Relaxed structures from a DFT study of Mo(PF3)6 adsorbed on Si-terminated hexagonal MoSi2(10-11)

They can include metastable forms and reference structures, such as a clean host or a free molecule. Learned potentials proposed many of the starting structures, and made any amorphous part.

A slab (F18Mo31P6Si70), relaxed in rev-vdW-DF2 with the first 45 atoms held:
125
Lattice="13.8718 0 0 -5.2924 12.8226 0 0 0 27.5" pbc="T T F"
Si 7.802 1.327 6.018
Si 2.546 1.763 6
Si 3.97 3.891 6.018
Si -1.287 4.328 6
Si 0.137 6.456 6.018
Si 8.752 6.892 6
Si -3.696 9.02 6.018
Si 4.919 9.457 6
Si 6.343 11.585 6.018
Si 1.086 12.021 6
Si 11.927 1.24 6.596
Si 8.094 3.804 6.596
Si 4.261 6.369 6.596
Si 0.429 8.933 6.596
Si -3.404 11.498 6.596
Si 5.538 2.025 7.139
Mo 0.258 2.458 7.148
Si 1.705 4.59 7.139
Mo 10.297 5.023 7.148
Si -2.128 7.154 7.139
Mo 6.464 7.587 7.148
Si 7.911 9.719 7.139
Mo 2.631 10.152 7.148
Si 4.079 12.283 7.139
Mo -1.202 12.716 7.148
Mo 9.633 1.958 7.717
Mo 5.8 4.523 7.717
Mo 1.968 7.087 7.717
Mo -1.865 9.652 7.717
Mo 8.174 12.216 7.717
Mo 7.054 0.176 8.287
Si 1.803 0.589 8.296
Mo 3.221 2.74 8.287
Si 11.842 3.153 8.296
Mo -0.612 5.305 8.287
Si 8.009 5.718 8.296
Mo 9.427 7.869 8.287
Si 4.176 8.282 8.296
Mo 5.594 10.434 8.287
Si 0.343 10.847 8.296
Si 11.172 0.112 8.839
Si 7.34 2.676 8.839
Si 3.507 5.241 8.839
Si -0.326 7.805 8.839
Si -4.159 10.37 8.839
Si 4.683 0.875 9.43
Si 13.305 1.325 9.375
Si 0.85 3.439 9.428
Si 9.472 3.89 9.376
Si 10.888 6.004 9.429
Si 5.639 6.454 9.376
Si 7.057 8.568 9.43
Si 1.806 9.019 9.376
Si 3.223 11.133 9.43
Si -2.026 11.584 9.376
Si 8.794 0.777 10.09
Si 4.962 3.342 10.088
Si 1.13 5.908 10.083
Si -2.704 8.471 10.089
Si 7.335 11.035 10.089
Mo 11.007 1.957 10.479
Mo 7.175 4.522 10.478
Mo 3.341 7.086 10.476
Mo -0.491 9.651 10.478
Mo -4.323 12.215 10.479
Si 2.401 1.546 10.594
Si -1.436 4.11 10.591
Si 8.608 6.676 10.596
Si 4.775 9.241 10.593
Si 0.941 11.804 10.596
Mo 6.53 1.48 11.177
Mo 2.697 4.046 11.174
Mo -1.135 6.608 11.171
Mo 8.904 9.174 11.177
Mo 5.071 11.739 11.177
Mo 0.07 2.21 11.61
Mo 10.109 4.775 11.614
Mo 6.276 7.34 11.614
Mo 2.444 9.904 11.613
Mo -1.39 12.469 11.614
Si 12.559 0.133 11.84
Si 8.727 2.698 11.84
Si 4.895 5.261 11.84
Si 1.057 7.828 11.841
Si -2.77 10.39 11.839
Si 4.202 2.115 12.237
Si 0.371 4.677 12.218
Si 10.412 7.242 12.239
Si 6.577 9.807 12.239
Si 2.744 12.372 12.239
Si 1.661 0.386 12.834
Si 10.249 0.991 12.835
Si 11.704 2.946 12.834
Si 6.415 3.553 12.833
Si 7.866 5.51 12.834
Si 2.578 6.126 12.823
Si 4.039 8.081 12.823
Si -1.25 8.679 12.836
Si 0.201 10.637 12.835
Si 8.79 11.249 12.834
F -0.135 5.971 15.337
F 3.461 3.643 15.427
F 0.58 3.71 15.562
F 4.766 5.628 15.641
F 1.454 8.301 15.766
F 3.77 8.273 16.33
P 3.839 4.712 16.528
P 0.411 5 16.455
P 2.389 7.818 16.939
F -0.985 4.627 17.093
F 4.988 3.885 17.229
Mo 2.162 5.665 17.914
F 2.172 9.058 17.898
F -0.608 7.515 18.642
F 0.678 2.683 18.757
F 5.286 6.733 18.764
F 3.04 2.492 18.929
P 1.928 3.604 19.049
P 0.48 6.578 19.305
P 3.909 6.269 19.386
F -0.511 5.608 20.059
F 4.486 5.202 20.396
F 3.73 7.456 20.406
F 0.843 7.503 20.526
F 1.815 3.622 20.623

A slab (F18Mo31P6Si70), relaxed in rev-vdW-DF2 with the first 45 atoms held:
125
Lattice="13.8718 0 0 -5.2924 12.8226 0 0 0 27.5" pbc="T T F"
Si 7.802 1.327 6.018
Si 2.546 1.763 6
Si 3.97 3.891 6.018
Si -1.287 4.328 6
Si 0.137 6.456 6.018
Si 8.752 6.892 6
Si -3.696 9.02 6.018
Si 4.919 9.457 6
Si 6.343 11.585 6.018
Si 1.086 12.021 6
Si 11.927 1.24 6.596
Si 8.094 3.804 6.596
Si 4.261 6.369 6.596
Si 0.429 8.933 6.596
Si -3.404 11.498 6.596
Si 5.538 2.025 7.139
Mo 0.258 2.458 7.148
Si 1.705 4.59 7.139
Mo 10.297 5.023 7.148
Si -2.128 7.154 7.139
Mo 6.464 7.587 7.148
Si 7.911 9.719 7.139
Mo 2.631 10.152 7.148
Si 4.079 12.283 7.139
Mo -1.202 12.716 7.148
Mo 9.633 1.958 7.717
Mo 5.8 4.523 7.717
Mo 1.968 7.087 7.717
Mo -1.865 9.652 7.717
Mo 8.174 12.216 7.717
Mo 7.054 0.176 8.287
Si 1.803 0.589 8.296
Mo 3.221 2.74 8.287
Si 11.842 3.153 8.296
Mo -0.612 5.305 8.287
Si 8.009 5.718 8.296
Mo 9.427 7.869 8.287
Si 4.176 8.282 8.296
Mo 5.594 10.434 8.287
Si 0.343 10.847 8.296
Si 11.172 0.112 8.839
Si 7.34 2.676 8.839
Si 3.507 5.241 8.839
Si -0.326 7.805 8.839
Si -4.159 10.37 8.839
Si 4.682 0.875 9.428
Si 13.305 1.325 9.376
Si 0.849 3.439 9.429
Si 9.472 3.89 9.376
Si 10.889 6.003 9.43
Si 5.639 6.455 9.376
Si 7.056 8.569 9.43
Si 1.806 9.019 9.376
Si 3.223 11.133 9.43
Si -2.027 11.583 9.375
Si 8.795 0.777 10.087
Si 4.962 3.343 10.085
Si 1.128 5.906 10.089
Si -2.704 8.471 10.09
Si 7.335 11.035 10.089
Mo 11.008 1.957 10.478
Mo 7.174 4.522 10.476
Mo 3.341 7.087 10.478
Mo -0.491 9.651 10.479
Mo -4.324 12.216 10.478
Si 2.398 1.546 10.592
Si -1.432 4.111 10.597
Si 8.608 6.676 10.593
Si 4.774 9.24 10.596
Si 0.941 11.804 10.595
Mo 6.53 1.48 11.174
Mo 2.698 4.044 11.173
Mo -1.135 6.609 11.177
Mo 8.904 9.174 11.177
Mo 5.071 11.738 11.176
Mo 0.07 2.211 11.614
Mo 10.108 4.774 11.615
Mo 6.276 7.34 11.614
Mo 2.443 9.905 11.614
Mo -1.39 12.469 11.61
Si 12.56 0.133 11.839
Si 8.728 2.695 11.839
Si 4.892 5.263 11.839
Si 1.06 7.827 11.838
Si -2.772 10.392 11.84
Si 4.202 2.114 12.225
Si 0.372 4.678 12.239
Si 10.409 7.242 12.239
Si 6.578 9.807 12.238
Si 2.745 12.373 12.235
Si 1.664 0.382 12.834
Si 10.248 0.986 12.834
Si 11.698 2.943 12.835
Si 6.416 3.556 12.823
Si 7.868 5.517 12.826
Si 2.579 6.117 12.833
Si 4.034 8.072 12.835
Si -1.251 8.684 12.834
Si 0.201 10.641 12.834
Si 8.79 11.249 12.835
F 6.656 0.616 15.298
F 3.848 3.824 15.343
F 4.309 0.984 15.48
F 8.553 2.736 15.582
F 5.359 5.584 15.894
F 8.173 4.965 16.342
P 5.594 1.011 16.397
P 4.682 4.338 16.582
P 7.998 3.484 16.853
F 0.125 12.397 17.036
F 3.508 5.113 17.302
F 9.316 3.41 17.722
Mo 5.96 2.819 17.884
F 2.652 2.013 18.023
F 8.307 0.416 18.458
P 3.928 2.225 18.933
P 7.253 1.335 19.197
P 6.292 4.499 19.514
F 5.408 5.805 19.508
F 7.701 5.197 19.649
F 3.804 0.904 19.781
F 3.277 3.214 19.978
F 6.574 0.216 20.073
F 8.218 1.916 20.303
F 6.097 4.117 21.033

A slab (F18Mo31P6Si70), relaxed in rev-vdW-DF2 with the first 45 atoms held:
125
Lattice="13.8718 0 0 -5.2924 12.8226 0 0 0 27.5" pbc="T T F"
Si 7.802 1.327 6.018
Si 2.546 1.763 6
Si 3.97 3.891 6.018
Si -1.287 4.328 6
Si 0.137 6.456 6.018
Si 8.752 6.892 6
Si -3.696 9.02 6.018
Si 4.919 9.457 6
Si 6.343 11.585 6.018
Si 1.086 12.021 6
Si 11.927 1.24 6.596
Si 8.094 3.804 6.596
Si 4.261 6.369 6.596
Si 0.429 8.933 6.596
Si -3.404 11.498 6.596
Si 5.538 2.025 7.139
Mo 0.258 2.458 7.148
Si 1.705 4.59 7.139
Mo 10.297 5.023 7.148
Si -2.128 7.154 7.139
Mo 6.464 7.587 7.148
Si 7.911 9.719 7.139
Mo 2.631 10.152 7.148
Si 4.079 12.283 7.139
Mo -1.202 12.716 7.148
Mo 9.633 1.958 7.717
Mo 5.8 4.523 7.717
Mo 1.968 7.087 7.717
Mo -1.865 9.652 7.717
Mo 8.174 12.216 7.717
Mo 7.054 0.176 8.287
Si 1.803 0.589 8.296
Mo 3.221 2.74 8.287
Si 11.842 3.153 8.296
Mo -0.612 5.305 8.287
Si 8.009 5.718 8.296
Mo 9.427 7.869 8.287
Si 4.176 8.282 8.296
Mo 5.594 10.434 8.287
Si 0.343 10.847 8.296
Si 11.172 0.112 8.839
Si 7.34 2.676 8.839
Si 3.507 5.241 8.839
Si -0.326 7.805 8.839
Si -4.159 10.37 8.839
Si 4.682 0.875 9.428
Si 13.305 1.325 9.376
Si 0.849 3.439 9.43
Si 9.472 3.89 9.376
Si 10.89 6.004 9.43
Si 5.639 6.455 9.375
Si 7.056 8.569 9.43
Si 1.806 9.019 9.376
Si 3.223 11.133 9.43
Si -2.027 11.583 9.375
Si 8.796 0.777 10.087
Si 4.963 3.343 10.085
Si 1.129 5.906 10.089
Si -2.704 8.471 10.09
Si 7.335 11.035 10.089
Mo 11.008 1.957 10.478
Mo 7.175 4.522 10.476
Mo 3.342 7.087 10.478
Mo -0.491 9.651 10.479
Mo -4.324 12.216 10.479
Si 2.399 1.546 10.592
Si -1.432 4.111 10.596
Si 8.608 6.677 10.592
Si 4.774 9.24 10.596
Si 0.941 11.804 10.595
Mo 6.53 1.481 11.174
Mo 2.698 4.044 11.174
Mo -1.135 6.609 11.177
Mo 8.904 9.174 11.177
Mo 5.071 11.738 11.177
Mo 0.07 2.211 11.614
Mo 10.108 4.775 11.614
Mo 6.276 7.34 11.614
Mo 2.443 9.904 11.614
Mo -1.389 12.469 11.611
Si 12.559 0.133 11.839
Si 8.73 2.694 11.838
Si 4.893 5.262 11.839
Si 1.061 7.827 11.839
Si -2.772 10.392 11.84
Si 4.202 2.115 12.226
Si 0.372 4.678 12.239
Si 10.41 7.243 12.239
Si 6.577 9.807 12.238
Si 2.744 12.372 12.235
Si 1.665 0.383 12.834
Si 10.248 0.987 12.835
Si 11.698 2.944 12.835
Si 6.419 3.556 12.822
Si 7.868 5.52 12.823
Si 2.581 6.117 12.833
Si 4.035 8.073 12.835
Si -1.25 8.684 12.834
Si 0.202 10.642 12.834
Si 8.79 11.25 12.835
F 6.978 0.752 15.351
F 3.971 3.882 15.366
F 4.619 1.076 15.45
F 8.75 2.987 15.566
F 5.439 5.696 15.857
F 8.279 5.205 16.306
P 5.872 1.147 16.407
P 4.815 4.441 16.578
P 8.169 3.723 16.832
F 0.412 12.541 17.066
F 3.633 5.19 17.311
F 9.492 3.714 17.697
Mo 6.165 2.981 17.878
F 2.897 2.034 18.033
F 8.607 0.676 18.456
P 4.164 2.311 18.938
P 7.525 1.562 19.194
P 6.438 4.68 19.5
F 5.517 5.96 19.482
F 7.825 5.42 19.638
F 4.097 0.994 19.799
F 3.472 3.28 19.974
F 6.898 0.429 20.088
F 8.477 2.193 20.283
F 6.247 4.301 21.02

A slab (F18Mo31P6Si70), relaxed in rev-vdW-DF2 with the first 45 atoms held:
125
Lattice="13.8718 0 0 -5.2924 12.8226 0 0 0 27.5" pbc="T T F"
Si 7.802 1.327 6.018
Si 2.546 1.763 6
Si 3.97 3.891 6.018
Si -1.287 4.328 6
Si 0.137 6.456 6.018
Si 8.752 6.892 6
Si -3.696 9.02 6.018
Si 4.919 9.457 6
Si 6.343 11.585 6.018
Si 1.086 12.021 6
Si 11.927 1.24 6.596
Si 8.094 3.804 6.596
Si 4.261 6.369 6.596
Si 0.429 8.933 6.596
Si -3.404 11.498 6.596
Si 5.538 2.025 7.139
Mo 0.258 2.458 7.148
Si 1.705 4.59 7.139
Mo 10.297 5.023 7.148
Si -2.128 7.154 7.139
Mo 6.464 7.587 7.148
Si 7.911 9.719 7.139
Mo 2.631 10.152 7.148
Si 4.079 12.283 7.139
Mo -1.202 12.716 7.148
Mo 9.633 1.958 7.717
Mo 5.8 4.523 7.717
Mo 1.968 7.087 7.717
Mo -1.865 9.652 7.717
Mo 8.174 12.216 7.717
Mo 7.054 0.176 8.287
Si 1.803 0.589 8.296
Mo 3.221 2.74 8.287
Si 11.842 3.153 8.296
Mo -0.612 5.305 8.287
Si 8.009 5.718 8.296
Mo 9.427 7.869 8.287
Si 4.176 8.282 8.296
Mo 5.594 10.434 8.287
Si 0.343 10.847 8.296
Si 11.172 0.112 8.839
Si 7.34 2.676 8.839
Si 3.507 5.241 8.839
Si -0.326 7.805 8.839
Si -4.159 10.37 8.839
Si 4.683 0.875 9.43
Si 13.305 1.325 9.376
Si 0.85 3.439 9.43
Si 9.472 3.89 9.375
Si 10.888 6.004 9.428
Si 5.639 6.454 9.376
Si 7.055 8.568 9.43
Si 1.806 9.019 9.376
Si 3.224 11.133 9.43
Si -2.026 11.584 9.375
Si 8.794 0.777 10.09
Si 4.962 3.341 10.089
Si 1.13 5.906 10.087
Si -2.704 8.471 10.085
Si 7.335 11.035 10.089
Mo 11.008 1.957 10.479
Mo 7.175 4.522 10.478
Mo 3.342 7.086 10.478
Mo -0.492 9.651 10.476
Mo -4.324 12.216 10.478
Si 2.401 1.546 10.596
Si -1.432 4.11 10.595
Si 8.605 6.675 10.593
Si 4.774 9.24 10.596
Si 0.942 11.805 10.593
Mo 6.53 1.48 11.177
Mo 2.698 4.044 11.176
Mo -1.136 6.609 11.171
Mo 8.904 9.174 11.174
Mo 5.071 11.738 11.177
Mo 0.07 2.211 11.614
Mo 10.109 4.776 11.611
Mo 6.276 7.34 11.614
Mo 2.442 9.903 11.614
Mo -1.39 12.468 11.614
Si 12.559 0.134 11.839
Si 8.726 2.699 11.84
Si 4.894 5.262 11.84
Si 1.062 7.824 11.84
Si -2.775 10.393 11.838
Si 4.204 2.113 12.238
Si 0.372 4.679 12.234
Si 10.409 7.244 12.228
Si 6.578 9.807 12.239
Si 2.744 12.371 12.239
Si 1.661 0.379 12.835
Si 10.248 0.99 12.834
Si 11.7 2.948 12.834
Si 6.417 3.556 12.835
Si 7.871 5.511 12.834
Si 2.582 6.116 12.834
Si 4.032 8.073 12.835
Si -1.25 8.685 12.822
Si 0.204 10.645 12.826
Si 8.786 11.247 12.832
F -1.06 5.957 15.192
F 9.946 9.034 15.444
F 10.465 6.201 15.536
F 0.965 7.903 15.649
F -2.227 10.685 15.719
P -2.068 6.253 16.37
F 0.569 10.146 16.352
P -2.949 9.568 16.565
P 0.369 8.675 16.887
F 11.739 4.786 16.953
F -3.98 10.508 17.303
F 1.656 8.615 17.803
Mo -1.69 8.042 17.885
F 0.685 5.679 18.533
F 9.446 6.097 18.619
F -1.463 11.288 18.935
P 10.21 7.416 19.033
F 8.963 8.382 19.066
P -0.475 6.51 19.213
P -1.343 9.793 19.433
F -1.232 5.3 19.887
F 0.047 9.929 20.163
F 0.323 6.995 20.482
F 10.297 7.135 20.583
F -2.267 9.92 20.707
